Relaxed structures: Fm-3m Cu(100) on C2/c Al2Ge2O7(100)

12 cells of Cu(100) on 1 of Al2Ge2O7(100), with [011] along [010]; the film is strained by +2.0% and −3.9% in the plane and +1.2% along its normal. The learned potential PET-MAD placed the film on the substrate, for up to three pairs of terminations. DFT then relaxed up to 6 Å on each side of the interface, with the rest of the substrate held and the rest of the film rigid, and the same atoms of each slab alone.

The interface (Al24Cu84Ge24O84), relaxed in r2SCAN+rVV10:
216
Lattice="7.7249 0 0 0 9.7034 0 0 0 48" pbc="T T F"
O 3.325 2.94 7.444
O 4.401 7.789 7.445
O 5.543 0.933 7.524
O 2.178 5.785 7.527
Al 4.298 1.856 8.337
Ge 2.691 4.302 8.259
Al 3.426 6.706 8.339
Ge 5.03 9.153 8.258
O 3.518 0.296 8.93
O 4.203 5.147 8.933
O 1.554 3.769 9.484
O 6.169 8.629 9.484
O 4.473 2.219 10.115
O 3.253 7.072 10.116
Al 3.287 0.669 10.688
Al 4.438 5.521 10.689
O 7.193 1.774 10.866
O 5.97 4.431 10.91
O 0.532 6.625 10.863
O 1.756 9.282 10.908
Ge 5.795 2.696 11.201
Ge 1.964 3.609 11.178
Ge 1.93 7.547 11.2
Ge 5.761 8.462 11.178
O 2.126 1.864 11.448
O 5.6 6.717 11.446
O 3.29 4.601 11.616
O 4.436 9.453 11.616
Al 0.595 0.73 11.688
Al 7.132 5.582 11.688
O 0.609 4.174 12.155
O 7.117 9.025 12.156
O 5.168 2.525 12.819
O 2.555 7.378 12.819
O 0.629 0.855 13.499
O 7.096 5.707 13.499
Al 0.591 4.33 13.978
Al 7.134 9.182 13.978
O 3.336 0.558 14.221
O 2.106 3.191 14.216
O 4.389 5.409 14.221
O 5.619 8.042 14.216
Ge 5.785 2.362 14.445
Ge 1.94 7.213 14.445
Ge 1.922 1.458 14.544
Ge 5.803 6.31 14.544
O 5.969 0.629 14.773
O 7.198 3.262 14.768
O 1.756 5.481 14.773
O 0.527 8.114 14.768
Al 3.271 4.342 15.012
Al 4.454 9.193 15.012
O 4.492 2.965 15.49
O 3.233 7.816 15.49
O 1.285 1.291 16.159
O 6.44 6.142 16.159
O 3.233 4.468 16.829
O 4.492 9.32 16.829
Al 4.454 3.091 17.307
Al 3.271 7.943 17.307
O 5.969 1.952 17.546
O 1.756 6.804 17.546
O 0.527 4.171 17.551
O 7.198 9.022 17.551
Ge 1.922 1.123 17.775
Ge 5.803 5.975 17.775
Ge 5.785 0.219 17.874
Ge 1.94 5.071 17.874
O 3.336 2.024 18.098
O 5.619 4.242 18.103
O 4.389 6.875 18.098
O 2.106 9.094 18.103
Al 7.134 3.103 18.341
Al 0.591 7.955 18.341
O 0.629 1.726 18.82
O 7.096 6.578 18.82
O 5.147 0.052 19.489
O 2.578 4.904 19.489
O 7.096 3.229 20.159
O 0.629 8.081 20.159
Al 0.591 1.853 20.637
Al 7.134 6.704 20.637
O 2.106 0.713 20.876
O 4.389 2.932 20.881
O 5.619 5.565 20.876
O 3.336 7.783 20.881
Ge 1.94 4.736 21.105
Ge 5.785 9.588 21.105
Ge 5.803 3.832 21.203
Ge 1.922 8.684 21.203
O 7.198 0.785 21.427
O 1.756 3.004 21.432
O 0.527 5.636 21.427
O 5.969 7.855 21.432
Al 3.271 1.864 21.671
Al 4.454 6.716 21.671
O 4.486 0.479 22.141
O 3.239 5.331 22.141
O 6.419 3.693 22.824
O 1.306 8.544 22.824
O 3.15 1.916 23.499
O 4.575 6.768 23.499
Al 4.428 0.57 23.95
Al 3.296 5.422 23.95
O 1.76 4.273 24.208
O 5.965 9.125 24.208
O 0.431 1.674 24.279
O 7.294 6.526 24.28
Ge 5.775 3.482 24.426
Ge 1.95 8.333 24.426
Ge 1.871 2.542 24.548
Ge 5.854 7.394 24.548
O 5.541 1.76 24.707
O 2.184 6.612 24.708
O 4.347 4.338 24.795
O 3.378 9.19 24.795
Al 6.993 0.647 25.096
Al 0.732 5.499 25.097
O 7.026 4.063 25.507
O 0.699 8.915 25.507
O 2.433 2.245 26.203
O 5.291 7.097 26.203
O 6.746 0.541 26.833
O 0.979 5.393 26.834
Al 7.409 4.344 27.191
Al 0.314 9.196 27.191
Ge 1.9 2.214 27.856
Ge 5.824 7.066 27.856
O 0.203 2.889 28.028
O 7.52 7.741 28.028
O 1.449 0.404 28.242
O 6.274 5.255 28.242
Cu 2.713 0.319 29.836
Cu 5.009 5.17 29.835
Cu 0.055 0.439 29.885
Cu 5.237 0.367 29.885
Cu 2.773 2.827 29.904
Cu 7.717 2.857 29.949
Cu 2.484 5.219 29.884
Cu 7.667 5.291 29.885
Cu 0.006 7.709 29.949
Cu 4.95 7.678 29.904
Cu 5.206 2.76 29.959
Cu 2.517 7.612 29.959
Cu 1.356 1.604 31.677
Cu 3.908 1.561 31.684
Cu 6.503 1.588 31.676
Cu 1.279 4.027 31.674
Cu 3.874 4.019 31.69
Cu 6.428 4.035 31.689
Cu 1.22 6.44 31.676
Cu 3.815 6.413 31.684
Cu 6.366 6.455 31.677
Cu 1.294 8.887 31.689
Cu 3.848 8.871 31.69
Cu 6.443 8.879 31.674
Cu 0.018 0.384 33.497
Cu 2.585 0.378 33.502
Cu 5.17 0.376 33.507
Cu 0.012 2.809 33.489
Cu 2.595 2.807 33.476
Cu 5.167 2.797 33.494
Cu 2.552 5.228 33.507
Cu 5.137 5.23 33.502
Cu 7.704 5.236 33.497
Cu 2.555 7.649 33.494
Cu 5.127 7.659 33.476
Cu 7.71 7.661 33.489
Cu 1.286 1.592 35.294
Cu 3.861 1.592 35.294
Cu 6.436 1.592 35.294
Cu 1.286 4.018 35.294
Cu 3.861 4.018 35.294
Cu 6.436 4.018 35.294
Cu 1.286 6.444 35.294
Cu 3.861 6.444 35.294
Cu 6.436 6.444 35.294
Cu 1.286 8.869 35.294
Cu 3.861 8.869 35.294
Cu 6.436 8.869 35.294
Cu 2.574 0.379 37.07
Cu 5.149 0.379 37.07
Cu 7.724 0.379 37.07
Cu 2.574 2.805 37.07
Cu 5.149 2.805 37.07
Cu 7.724 2.805 37.07
Cu 2.574 5.231 37.07
Cu 5.149 5.231 37.07
Cu 7.724 5.231 37.07
Cu 2.574 7.657 37.07
Cu 5.149 7.657 37.07
Cu 7.724 7.657 37.07
Cu 1.286 1.59 38.867
Cu 3.861 1.59 38.867
Cu 6.436 1.59 38.867
Cu 1.286 4.016 38.867
Cu 3.861 4.016 38.867
Cu 6.436 4.016 38.867
Cu 1.286 6.442 38.867
Cu 3.861 6.442 38.867
Cu 6.436 6.442 38.867
Cu 1.286 8.868 38.867
Cu 3.861 8.868 38.867
Cu 6.436 8.868 38.867
Cu 0 0.378 40.608
Cu 2.575 0.378 40.608
Cu 5.149 0.378 40.608
Cu 0 2.803 40.608
Cu 2.575 2.803 40.608
Cu 5.149 2.803 40.608
Cu 0 5.229 40.608
Cu 2.575 5.229 40.608
Cu 5.149 5.229 40.608
Cu 0 7.655 40.608
Cu 2.575 7.655 40.608
Cu 5.149 7.655 40.608

The strained slab of Fm-3m Cu(100) alone (Cu84), relaxed in r2SCAN+rVV10:
84
Lattice="7.7249 0 0 0 9.7034 0 0 0 24" pbc="T T F"
Cu 2.572 0.374 6.676
Cu 5.147 0.375 6.677
Cu 7.723 0.371 6.677
Cu 2.573 2.8 6.677
Cu 5.148 2.801 6.677
Cu 7.724 2.797 6.677
Cu 0.004 5.223 6.677
Cu 2.578 5.225 6.676
Cu 5.152 5.227 6.677
Cu 7.722 7.649 6.677
Cu 2.572 7.651 6.676
Cu 5.147 7.653 6.677
Cu 1.286 1.585 8.411
Cu 3.861 1.588 8.411
Cu 6.436 1.586 8.411
Cu 1.288 4.011 8.412
Cu 3.863 4.014 8.411
Cu 6.438 4.012 8.411
Cu 1.288 6.437 8.411
Cu 3.862 6.44 8.411
Cu 6.437 6.438 8.411
Cu 1.285 8.863 8.411
Cu 3.859 8.865 8.41
Cu 6.435 8.864 8.411
Cu 2.574 0.373 10.207
Cu 5.148 0.375 10.207
Cu 7.724 0.373 10.207
Cu 2.575 2.799 10.207
Cu 5.149 2.8 10.207
Cu 7.724 2.799 10.207
Cu -0.001 5.225 10.207
Cu 2.574 5.225 10.207
Cu 5.15 5.226 10.207
Cu 2.573 7.651 10.207
Cu 5.148 7.652 10.207
Cu 7.723 7.651 10.207
Cu 1.286 1.587 12.002
Cu 3.861 1.587 12.002
Cu 6.436 1.587 12.002
Cu 1.286 4.013 12.002
Cu 3.861 4.013 12.002
Cu 6.436 4.013 12.002
Cu 1.286 6.438 12.002
Cu 3.861 6.438 12.002
Cu 6.436 6.438 12.002
Cu 1.286 8.864 12.002
Cu 3.861 8.864 12.002
Cu 6.436 8.864 12.002
Cu 2.574 0.374 13.778
Cu 5.149 0.374 13.778
Cu 7.724 0.374 13.778
Cu 2.574 2.8 13.778
Cu 5.149 2.8 13.778
Cu 7.724 2.8 13.778
Cu 2.574 5.226 13.778
Cu 5.149 5.226 13.778
Cu 7.724 5.226 13.778
Cu 2.574 7.652 13.778
Cu 5.149 7.652 13.778
Cu 7.724 7.652 13.778
Cu 1.286 1.585 15.575
Cu 3.861 1.585 15.575
Cu 6.436 1.585 15.575
Cu 1.286 4.011 15.575
Cu 3.861 4.011 15.575
Cu 6.436 4.011 15.575
Cu 1.286 6.437 15.575
Cu 3.861 6.437 15.575
Cu 6.436 6.437 15.575
Cu 1.286 8.863 15.575
Cu 3.861 8.863 15.575
Cu 6.436 8.863 15.575
Cu 0 0.372 17.316
Cu 2.575 0.372 17.316
Cu 5.15 0.372 17.316
Cu 0 2.798 17.316
Cu 2.575 2.798 17.316
Cu 5.15 2.798 17.316
Cu 0 5.224 17.316
Cu 2.575 5.224 17.316
Cu 5.15 5.224 17.316
Cu 0 7.65 17.316
Cu 2.575 7.65 17.316
Cu 5.15 7.65 17.316
